Relaxed structures from a DFT study of CHC adsorbed on Rh(111) precovered with 3.0 I per nm²

They can include metastable forms and reference structures, such as a clean host or a free molecule. Learned potentials proposed many of the starting structures, and made any amorphous part.

A slab (C2HI3Rh64), relaxed in rev-vdW-DF2 with the first 32 atoms held:
70
Lattice="10.7803 0 0 -5.3901 9.336 0 0 0 22.5" pbc="T T F"
Rh 0 1.556 6
Rh 2.695 1.556 6
Rh 5.39 1.556 6
Rh 8.085 1.556 6
Rh -1.347 3.89 6
Rh 1.347 3.89 6
Rh 4.043 3.89 6
Rh 6.738 3.89 6
Rh -2.695 6.224 6
Rh 0 6.224 6
Rh 2.695 6.224 6
Rh 5.39 6.224 6
Rh -4.043 8.558 6
Rh -1.348 8.558 6
Rh 1.348 8.558 6
Rh 4.043 8.558 6
Rh 1.347 0.778 8.2
Rh 4.043 0.778 8.2
Rh 6.738 0.778 8.2
Rh 9.433 0.778 8.2
Rh 0 3.112 8.2
Rh 2.695 3.112 8.2
Rh 5.39 3.112 8.2
Rh 8.085 3.112 8.2
Rh -1.347 5.446 8.2
Rh 1.347 5.446 8.2
Rh 4.043 5.446 8.2
Rh 6.738 5.446 8.2
Rh -2.695 7.78 8.2
Rh 0 7.78 8.2
Rh 2.695 7.78 8.2
Rh 5.39 7.78 8.2
Rh 2.693 0.005 10.335
Rh 5.397 0.004 10.398
Rh 8.083 0.008 10.368
Rh 10.776 0.004 10.398
Rh -1.347 2.339 10.364
Rh 1.351 2.325 10.381
Rh 4.032 2.322 10.389
Rh 6.73 2.342 10.363
Rh -2.694 4.668 10.395
Rh 0.002 4.664 10.37
Rh 2.696 4.659 10.408
Rh 5.383 4.668 10.367
Rh -1.353 6.996 10.358
Rh 1.346 7 10.362
Rh 4.037 7.002 10.362
Rh 6.739 6.996 10.364
Rh 8.079 1.57 12.524
Rh 0.012 6.21 12.532
Rh 5.374 6.217 12.533
Rh -0.038 1.544 12.552
Rh 2.69 1.532 12.648
Rh 5.414 1.541 12.555
Rh -1.388 3.939 12.559
Rh 1.373 3.89 12.569
Rh 4.007 3.89 12.566
Rh 6.765 3.938 12.553
Rh 2.693 6.185 12.557
Rh -2.697 6.251 12.63
Rh -4.139 8.519 12.563
Rh -1.257 8.51 12.562
Rh 1.333 8.573 12.561
Rh 4.049 8.575 12.559
C -2.698 9.264 13.76
C -2.699 7.906 14.091
I -0.047 3.141 14.723
I 5.419 3.148 14.72
I 2.688 7.774 14.729
H -2.698 7.456 15.09

A slab (C2HI3Rh64), relaxed in rev-vdW-DF2 with the first 32 atoms held:
70
Lattice="10.7803 0 0 -5.3901 9.336 0 0 0 22.5" pbc="T T F"
Rh 0 1.556 6
Rh 2.695 1.556 6
Rh 5.39 1.556 6
Rh 8.085 1.556 6
Rh -1.347 3.89 6
Rh 1.347 3.89 6
Rh 4.043 3.89 6
Rh 6.738 3.89 6
Rh -2.695 6.224 6
Rh 0 6.224 6
Rh 2.695 6.224 6
Rh 5.39 6.224 6
Rh -4.043 8.558 6
Rh -1.348 8.558 6
Rh 1.348 8.558 6
Rh 4.043 8.558 6
Rh 1.347 0.778 8.2
Rh 4.043 0.778 8.2
Rh 6.738 0.778 8.2
Rh 9.433 0.778 8.2
Rh 0 3.112 8.2
Rh 2.695 3.112 8.2
Rh 5.39 3.112 8.2
Rh 8.085 3.112 8.2
Rh -1.347 5.446 8.2
Rh 1.347 5.446 8.2
Rh 4.043 5.446 8.2
Rh 6.738 5.446 8.2
Rh -2.695 7.78 8.2
Rh 0 7.78 8.2
Rh 2.695 7.78 8.2
Rh 5.39 7.78 8.2
Rh -0.004 4.673 10.334
Rh 0.003 0.002 10.382
Rh 1.342 2.329 10.357
Rh 4.049 2.336 10.387
Rh 6.736 2.334 10.363
Rh 9.432 2.326 10.38
Rh -2.697 4.677 10.382
Rh 2.695 4.669 10.373
Rh 5.388 4.676 10.364
Rh -4.042 7.005 10.381
Rh -1.34 6.995 10.382
Rh 1.346 6.99 10.412
Rh 4.036 7.006 10.365
Rh -2.693 9.331 10.366
Rh -0.005 9.326 10.385
Rh 2.685 9.335 10.365
Rh 2.714 1.55 12.53
Rh 6.73 3.898 12.528
Rh 5.402 6.249 12.545
Rh 4.054 8.594 12.525
Rh 0.002 1.583 12.622
Rh 5.354 1.567 12.56
Rh 8.088 1.557 12.556
Rh 1.429 3.84 12.551
Rh -1.444 3.858 12.561
Rh 4.059 3.853 12.564
Rh -2.728 6.206 12.556
Rh 0.008 6.214 12.649
Rh 2.69 6.259 12.555
Rh 1.344 8.516 12.565
Rh -4.091 8.613 12.562
Rh -1.332 8.557 12.561
C 0.001 4.617 13.759
C -0.013 3.26 14.09
I 6.742 0.778 14.723
I 4.069 5.461 14.723
I -2.729 7.818 14.718
H -0.019 2.803 15.085

A slab (C2HI3Rh64), relaxed in rev-vdW-DF2 with the first 32 atoms held:
70
Lattice="10.7803 0 0 -5.3901 9.336 0 0 0 22.5" pbc="T T F"
Rh 0 1.556 6
Rh 2.695 1.556 6
Rh 5.39 1.556 6
Rh 8.085 1.556 6
Rh -1.347 3.89 6
Rh 1.347 3.89 6
Rh 4.043 3.89 6
Rh 6.738 3.89 6
Rh -2.695 6.224 6
Rh 0 6.224 6
Rh 2.695 6.224 6
Rh 5.39 6.224 6
Rh -4.043 8.558 6
Rh -1.348 8.558 6
Rh 1.348 8.558 6
Rh 4.043 8.558 6
Rh 1.347 0.778 8.2
Rh 4.043 0.778 8.2
Rh 6.738 0.778 8.2
Rh 9.433 0.778 8.2
Rh 0 3.112 8.2
Rh 2.695 3.112 8.2
Rh 5.39 3.112 8.2
Rh 8.085 3.112 8.2
Rh -1.347 5.446 8.2
Rh 1.347 5.446 8.2
Rh 4.043 5.446 8.2
Rh 6.738 5.446 8.2
Rh -2.695 7.78 8.2
Rh 0 7.78 8.2
Rh 2.695 7.78 8.2
Rh 5.39 7.78 8.2
Rh 2.692 0.005 10.335
Rh 5.397 0.004 10.398
Rh 8.083 0.008 10.368
Rh 10.776 0.004 10.398
Rh -1.347 2.339 10.364
Rh 1.352 2.325 10.381
Rh 4.032 2.322 10.389
Rh 6.73 2.342 10.363
Rh -2.694 4.668 10.395
Rh 0.002 4.664 10.37
Rh 2.696 4.659 10.408
Rh 5.383 4.668 10.367
Rh -1.353 6.996 10.358
Rh 1.346 7 10.362
Rh 4.037 7.002 10.361
Rh 6.739 6.996 10.364
Rh 8.079 1.57 12.524
Rh 0.012 6.21 12.531
Rh 5.374 6.217 12.532
Rh -0.038 1.544 12.552
Rh 2.69 1.531 12.648
Rh 5.414 1.541 12.555
Rh -1.388 3.939 12.558
Rh 1.373 3.89 12.569
Rh 4.007 3.89 12.565
Rh 6.765 3.938 12.553
Rh 2.693 6.185 12.556
Rh -2.697 6.252 12.631
Rh -4.139 8.519 12.561
Rh -1.256 8.51 12.561
Rh 1.333 8.574 12.56
Rh 4.048 8.575 12.558
C -2.697 9.262 13.759
C -2.701 7.904 14.091
I -0.046 3.14 14.723
I 5.418 3.148 14.72
I 2.688 7.774 14.729
H -2.701 7.456 15.09

A slab (C2HI3Rh64), relaxed in rev-vdW-DF2 with the first 32 atoms held:
70
Lattice="10.7803 0 0 -5.3901 9.336 0 0 0 22.5" pbc="T T F"
Rh 0 1.556 6
Rh 2.695 1.556 6
Rh 5.39 1.556 6
Rh 8.085 1.556 6
Rh -1.347 3.89 6
Rh 1.347 3.89 6
Rh 4.043 3.89 6
Rh 6.738 3.89 6
Rh -2.695 6.224 6
Rh 0 6.224 6
Rh 2.695 6.224 6
Rh 5.39 6.224 6
Rh -4.043 8.558 6
Rh -1.348 8.558 6
Rh 1.348 8.558 6
Rh 4.043 8.558 6
Rh 1.347 0.778 8.2
Rh 4.043 0.778 8.2
Rh 6.738 0.778 8.2
Rh 9.433 0.778 8.2
Rh 0 3.112 8.2
Rh 2.695 3.112 8.2
Rh 5.39 3.112 8.2
Rh 8.085 3.112 8.2
Rh -1.347 5.446 8.2
Rh 1.347 5.446 8.2
Rh 4.043 5.446 8.2
Rh 6.738 5.446 8.2
Rh -2.695 7.78 8.2
Rh 0 7.78 8.2
Rh 2.695 7.78 8.2
Rh 5.39 7.78 8.2
Rh 2.691 0.007 10.332
Rh 8.082 0.003 10.362
Rh 10.776 -0.001 10.379
Rh -1.347 2.344 10.36
Rh 1.354 2.332 10.382
Rh 4.029 2.33 10.386
Rh 6.729 2.345 10.36
Rh -2.697 4.673 10.391
Rh 0 4.665 10.371
Rh 2.693 4.667 10.402
Rh 5.381 4.668 10.368
Rh -1.353 6.993 10.366
Rh 1.341 6.998 10.373
Rh 4.042 6.999 10.373
Rh 6.737 6.994 10.371
Rh 0.002 9.334 10.379
Rh -0.039 1.558 12.506
Rh 5.413 1.554 12.508
Rh 8.079 1.584 12.515
Rh 2.692 6.207 12.546
Rh -1.377 3.884 12.569
Rh 1.361 3.86 12.586
Rh 4.02 3.857 12.575
Rh 6.755 3.881 12.571
Rh 0.006 6.21 12.567
Rh 5.376 6.217 12.569
Rh -2.699 6.265 12.595
Rh -4.13 8.536 12.566
Rh -1.271 8.527 12.567
Rh 1.323 8.592 12.558
Rh 4.052 8.596 12.557
Rh 2.689 1.57 12.651
C -2.699 9.335 13.774
C -2.704 7.981 14.097
I 5.418 4.601 14.744
I 2.686 7.874 14.725
I -0.031 4.592 14.752
H -2.706 7.506 15.083

A slab (C2HI3Rh64), relaxed in rev-vdW-DF2 with the first 32 atoms held:
70
Lattice="10.7803 0 0 -5.3901 9.336 0 0 0 22.5" pbc="T T F"
Rh 0 1.556 6
Rh 2.695 1.556 6
Rh 5.39 1.556 6
Rh 8.085 1.556 6
Rh -1.347 3.89 6
Rh 1.347 3.89 6
Rh 4.043 3.89 6
Rh 6.738 3.89 6
Rh -2.695 6.224 6
Rh 0 6.224 6
Rh 2.695 6.224 6
Rh 5.39 6.224 6
Rh -4.043 8.558 6
Rh -1.348 8.558 6
Rh 1.348 8.558 6
Rh 4.043 8.558 6
Rh 1.347 0.778 8.2
Rh 4.043 0.778 8.2
Rh 6.738 0.778 8.2
Rh 9.433 0.778 8.2
Rh 0 3.112 8.2
Rh 2.695 3.112 8.2
Rh 5.39 3.112 8.2
Rh 8.085 3.112 8.2
Rh -1.347 5.446 8.2
Rh 1.347 5.446 8.2
Rh 4.043 5.446 8.2
Rh 6.738 5.446 8.2
Rh -2.695 7.78 8.2
Rh 0 7.78 8.2
Rh 2.695 7.78 8.2
Rh 5.39 7.78 8.2
Rh 2.692 0.005 10.334
Rh 0.001 0.005 10.362
Rh 5.387 0.003 10.372
Rh 8.078 0.007 10.361
Rh 1.355 2.331 10.383
Rh 4.043 2.321 10.408
Rh 6.731 2.345 10.376
Rh 9.427 2.341 10.38
Rh 2.693 4.649 10.376
Rh -2.698 4.671 10.392
Rh -0.002 4.664 10.367
Rh 5.382 4.668 10.368
Rh -1.355 6.993 10.367
Rh 1.341 7.003 10.378
Rh 4.041 6.999 10.362
Rh 6.741 6.994 10.37
Rh -0.033 1.551 12.508
Rh 5.385 1.567 12.546
Rh 2.693 6.231 12.502
Rh 4.035 8.556 12.527
Rh 8.121 1.577 12.553
Rh -1.371 3.895 12.571
Rh 1.363 3.864 12.584
Rh 4.012 3.872 12.576
Rh 6.746 3.915 12.574
Rh 0.029 6.216 12.57
Rh 5.345 6.241 12.567
Rh -2.702 6.268 12.597
Rh -4.146 8.537 12.564
Rh -1.276 8.517 12.556
Rh 1.37 8.514 12.554
Rh 2.682 1.568 12.65
C -2.71 9.323 13.762
C -2.707 7.968 14.088
I 6.803 0.73 14.715
I -0.004 4.64 14.748
I 5.362 4.707 14.745
H -2.708 7.503 15.08
